Relaxed structures: Fm-3m VN(100) on Fm-3m Au(100)

1 cell of VN(100) on 1 of Au(100), with [01-1] along [011]; the film is strained by +0.3% and +0.3% in the plane and +0.1% along its normal. The learned potential PET-MAD placed the film on the substrate, for up to three pairs of terminations. DFT then relaxed up to 6 Å on each side of the interface, with the rest of the substrate held and the rest of the film rigid, and the same atoms of each slab alone.

The interface (6 Au, 6 N and 6 V atoms), relaxed in r2SCAN+rVV10:
18
Lattice="2.9074 0 0 0 2.9074 0 0 0 38.4" pbc="T T F"
Au 1.456 1.448 7.551
Au 0.001 2.9 9.588
Au 1.46 1.457 11.656
Au 0.004 0.015 13.706
Au 1.454 1.482 15.748
Au 2.904 0.042 17.792
N 1.422 1.614 20.449
V 2.875 0.162 20.557
N 2.874 0.165 22.526
V 1.42 1.62 22.463
V 2.875 0.167 24.634
N 1.42 1.623 24.592
N 2.873 0.171 26.638
V 1.419 1.624 26.638
N 1.424 1.622 28.67
V 2.876 0.167 28.777
V 1.42 1.625 30.578
N 2.878 0.174 30.824

The strained slab of Fm-3m VN(100) alone (6 N and 6 V atoms), relaxed in r2SCAN+rVV10:
12
Lattice="2.9074 0 0 0 2.9074 0 0 0 24" pbc="T T F"
N 1.394 1.494 6.738
V 2.848 0.04 6.991
V 1.394 1.489 8.817
N 2.847 0.035 8.913
N 1.393 1.493 10.946
V 2.847 0.042 11.037
N 2.848 0.042 13.014
V 1.394 1.495 13.014
N 1.398 1.493 15.047
V 2.85 0.038 15.154
V 1.395 1.496 16.955
N 2.852 0.045 17.2
